Relaxed point defects in MgTe6Sn2Ca2Li2 (R-3m)

Each is one defect in a periodic cell, named by the atoms that it adds and removes. Nearby atoms may have rearranged, and its site needn't be the most stable one. Unless it was free, the lattice is the bulk crystal's, which may come from another functional.

One interstitial H atom (Ca14HLi14Mg7Sn14Te42, charge +1), loosely relaxed in r2SCAN+rVV10:
92
Lattice="-8.9168 -7.7222 0 2.2292 -11.5833 0 -4.4584 -2.5741 21.8856" pbc="T T T"
Mg -0.023 -7.728 0.003
H -3.523 -5.697 0.222
Te -6.703 -16.72 1.594
Te -4.471 -12.861 1.59
Te -0.011 -12.832 1.601
Te -6.712 -9.01 1.597
Te -2.266 -8.99 1.582
Te -4.511 -5.112 1.621
Te -0.04 -5.116 1.577
Sn -6.656 -14.141 3.499
Sn -2.202 -13.986 3.548
Sn -8.945 -10.345 3.497
Sn -4.489 -10.273 3.485
Sn -0.007 -10.237 3.473
Sn -2.202 -6.453 3.517
Sn -6.82 -6.527 3.551
Te -4.466 -15.432 5.341
Te -6.692 -11.571 5.343
Te -2.221 -11.581 5.347
Te -8.92 -7.71 5.339
Te -4.464 -7.715 5.345
Te -2.23 -3.849 5.348
Te -0.002 -7.71 5.354
Ca -6.686 -16.716 7.221
Ca -8.921 -12.852 7.221
Ca -4.472 -12.87 7.214
Ca -0.006 -12.864 7.229
Ca -6.688 -9.002 7.221
Ca -2.239 -9 7.22
Ca -4.475 -5.138 7.212
Te -8.925 -18.009 9.043
Te -4.46 -10.294 9.048
Te -6.693 -6.427 9.05
Te -2.237 -6.425 9.048
Te -2.239 -14.153 9.054
Te -6.701 -14.146 9.059
Te -8.924 -10.284 9.053
Li -8.925 -15.439 10.027
Li -4.47 -15.439 10.028
Li -6.691 -11.575 10.027
Li -2.233 -11.58 10.024
Li -8.922 -7.71 10.023
Li -4.463 -7.718 10.021
Li -2.234 -3.855 10.026
Li -8.928 -18.015 11.855
Li -6.703 -14.151 11.863
Li -2.244 -14.157 11.861
Li -8.926 -10.29 11.859
Li -4.468 -10.292 11.856
Li -6.698 -6.43 11.856
Li -2.238 -6.432 11.857
Te -8.928 -15.446 12.835
Te -4.475 -15.442 12.833
Te -6.698 -11.578 12.831
Te -2.24 -11.583 12.827
Te -8.926 -7.718 12.828
Te -4.467 -7.717 12.825
Te -2.238 -3.86 12.828
Ca -6.703 -16.726 14.671
Ca -8.936 -12.872 14.67
Ca -4.472 -12.863 14.671
Ca -11.156 -9.012 14.663
Ca -6.694 -9.005 14.668
Ca -2.246 -9.012 14.669
Ca -4.469 -5.147 14.667
Te -8.934 -18.024 16.531
Te -2.247 -14.151 16.534
Te -8.929 -10.294 16.529
Te -4.478 -10.292 16.545
Te -6.704 -6.424 16.536
Te -11.176 -14.168 16.555
Te -6.714 -14.143 16.552
Sn -11.125 -11.55 18.344
Sn -8.937 -15.501 18.367
Sn -4.457 -15.437 18.375
Sn -6.702 -11.624 18.357
Sn -2.259 -11.587 18.375
Sn -8.926 -7.715 18.383
Sn -4.44 -7.693 18.357
Te -11.166 -16.744 20.294
Te -6.67 -16.747 20.306
Te -8.92 -12.926 20.262
Te -4.468 -12.869 20.294
Te -11.125 -9.018 20.309
Te -6.72 -9.003 20.312
Te -4.409 -5.116 20.268
Mg -8.947 -17.987 21.843
Mg -8.994 -10.484 21.811
Mg -6.563 -6.281 21.823
Mg -11.145 -21.84 21.865
Mg -11.158 -14.183 21.879
Mg -6.696 -14.155 21.875

One interstitial H atom (Ca14HLi14Mg7Sn14Te42, charge -1), loosely relaxed in r2SCAN+rVV10:
92
Lattice="-8.9168 -7.7222 0 2.2292 -11.5833 0 -4.4584 -2.5741 21.8856" pbc="T T T"
Mg -4.461 -15.446 0.031
Mg -2.209 -11.566 0.019
Mg -4.454 -7.744 0.024
Mg -0.021 -7.723 0.026
Mg -2.234 -3.848 -0.001
Te -4.459 -12.839 1.55
Te -6.716 -16.742 1.555
Te 0.054 -12.832 1.556
Te -6.691 -9.067 1.558
Te -2.233 -9.01 1.606
Te -4.443 -5.159 1.557
Te -0.051 -5.118 1.565
Sn -6.708 -14.147 3.423
Sn -2.209 -14.138 3.417
Sn -6.684 -6.468 3.429
Sn -2.203 -6.427 3.548
Sn -8.918 -10.294 3.565
Sn -4.473 -10.281 3.555
Sn -0.001 -10.32 3.551
Te -4.443 -15.447 4.975
Te -6.652 -11.655 5.382
Te -2.243 -11.63 5.374
Te -8.849 -7.68 5.374
Te -4.462 -7.682 5.373
Te 0.071 -7.733 5.371
Te -2.28 -3.858 5.372
Ca -8.974 -12.874 7.213
Ca 0.042 -12.834 7.208
Ca -6.652 -9.061 7.212
Ca -2.218 -9.014 7.19
Ca -6.402 -16.582 7.291
Ca -4.447 -13.202 7.291
Ca -4.73 -5.004 7.285
H -4.452 -15.453 7.89
Te -8.855 -17.958 9.016
Te -4.418 -10.395 9.02
Te -2.322 -6.432 9.023
Te -8.91 -10.301 9.054
Te -6.845 -14.083 9.159
Te -2.063 -14.077 9.16
Te -6.682 -6.629 9.165
Li -4.449 -15.462 9.742
Li -9.016 -15.429 10.026
Li -6.681 -11.542 10.033
Li -2.149 -11.526 10.025
Li -8.96 -7.755 10.04
Li -4.432 -7.834 10.027
Li -2.176 -3.905 10.04
Li -8.906 -18.004 11.836
Li -4.451 -10.327 11.838
Li -2.26 -6.441 11.84
Li -6.702 -14.164 11.881
Li -2.228 -14.157 11.88
Li -8.921 -10.302 11.86
Li -6.687 -6.455 11.883
Te -4.462 -15.453 12.795
Te -8.94 -15.448 12.841
Te -6.689 -11.578 12.842
Te -2.218 -11.575 12.841
Te -8.934 -7.733 12.845
Te -4.455 -7.75 12.844
Te -2.225 -3.876 12.847
Ca -6.689 -16.729 14.661
Ca -8.926 -12.875 14.68
Ca -4.462 -12.888 14.661
Ca -11.155 -9.014 14.68
Ca -6.691 -9.015 14.68
Ca -2.237 -9.015 14.689
Ca -4.476 -5.155 14.664
Te -8.924 -18.018 16.534
Te -11.166 -14.154 16.534
Te -6.708 -14.165 16.519
Te -2.246 -14.161 16.524
Te -8.93 -10.291 16.528
Te -4.465 -10.312 16.527
Te -6.702 -6.439 16.524
Sn -8.926 -15.442 18.393
Sn -4.47 -15.443 18.391
Sn -11.142 -11.583 18.394
Sn -6.687 -11.588 18.395
Sn -2.233 -11.59 18.392
Sn -8.917 -7.723 18.397
Sn -4.463 -7.734 18.392
Te -11.149 -16.743 20.288
Te -6.683 -16.735 20.289
Te -8.903 -12.873 20.276
Te -4.457 -12.876 20.273
Te -11.136 -9.019 20.292
Te -6.68 -9.035 20.277
Te -4.458 -5.16 20.259
Mg -11.16 -14.163 21.879
Mg -13.359 -10.301 21.883

One interstitial H atom (Ca14HLi14Mg7Sn14Te42, atomic moments summing to 0.5 μB), loosely relaxed in r2SCAN+rVV10:
92
Lattice="-8.9168 -7.7222 0 2.2292 -11.5833 0 -4.4584 -2.5741 21.8856" pbc="T T T"
H -4.403 -6.484 0.765
Te -6.7 -16.705 1.591
Te -4.46 -12.829 1.594
Te 0.001 -12.826 1.595
Te -6.709 -9.012 1.591
Te -2.221 -9.011 1.58
Te -0.012 -5.128 1.581
Te -4.449 -4.872 1.714
Sn -6.681 -14.131 3.491
Sn -2.225 -14.024 3.51
Sn -8.915 -10.299 3.481
Sn -4.455 -10.25 3.489
Sn -0.007 -10.259 3.473
Sn -6.7 -6.41 3.504
Sn -2.224 -6.404 3.495
Te -4.441 -15.412 5.348
Te -8.89 -7.694 5.347
Te 0.018 -7.682 5.35
Te -6.668 -11.557 5.354
Te -2.212 -11.474 5.418
Te -4.449 -7.686 5.351
Te -2.223 -3.833 5.351
Ca -6.676 -16.697 7.204
Ca -8.91 -12.831 7.206
Ca -4.452 -12.835 7.216
Ca 0.012 -12.838 7.211
Ca -6.675 -8.983 7.208
Ca -2.221 -8.931 7.24
Ca -4.45 -5.112 7.205
Te -6.68 -6.405 9.049
Te -8.905 -17.987 9.056
Te -6.684 -14.128 9.052
Te -2.226 -14.126 9.054
Te -8.91 -10.262 9.054
Te -4.456 -10.263 9.062
Te -2.222 -6.387 9.068
Li -8.908 -15.416 10.021
Li -4.454 -15.419 10.017
Li -6.682 -11.557 10.019
Li -2.223 -11.553 10.014
Li -8.906 -7.693 10.017
Li -4.452 -7.692 10.02
Li -2.222 -3.821 10.018
Li -8.918 -18.004 11.854
Li -6.689 -14.142 11.853
Li -2.235 -14.144 11.853
Li -8.915 -10.284 11.852
Li -4.463 -10.28 11.854
Li -6.689 -6.421 11.851
Li -2.229 -6.422 11.859
Te -8.917 -15.435 12.819
Te -4.462 -15.436 12.817
Te -6.688 -11.573 12.818
Te -2.234 -11.573 12.814
Te -8.918 -7.715 12.814
Te -4.461 -7.709 12.816
Te -2.231 -3.853 12.81
Ca -11.15 -9.019 14.643
Ca -6.687 -16.731 14.656
Ca -8.924 -12.861 14.659
Ca -4.465 -12.862 14.655
Ca -6.694 -9.001 14.66
Ca -2.242 -9.007 14.657
Ca -4.465 -5.146 14.66
Te -8.929 -18.043 16.493
Te -11.154 -14.155 16.502
Te -6.701 -14.158 16.508
Te -2.238 -14.156 16.512
Te -8.932 -10.291 16.518
Te -4.483 -10.291 16.517
Te -6.704 -6.428 16.521
Sn -8.935 -15.536 18.312
Sn -11.164 -11.604 18.348
Sn -4.47 -15.449 18.383
Sn -6.666 -11.585 18.354
Sn -2.211 -11.613 18.418
Sn -8.91 -7.738 18.409
Sn -4.51 -7.747 18.412
Te -8.914 -13.011 20.2
Te -11.144 -16.746 20.286
Te -6.681 -16.732 20.271
Te -4.453 -12.872 20.285
Te -11.15 -8.995 20.293
Te -6.669 -8.999 20.281
Te -4.456 -5.146 20.288
Mg -8.966 -10.655 21.684
Mg -11.141 -21.861 21.879
Mg -8.93 -17.99 21.873
Mg -11.161 -14.163 21.879
Mg -6.678 -14.168 21.878
Mg -4.463 -10.299 21.876
Mg -6.675 -6.4 21.864
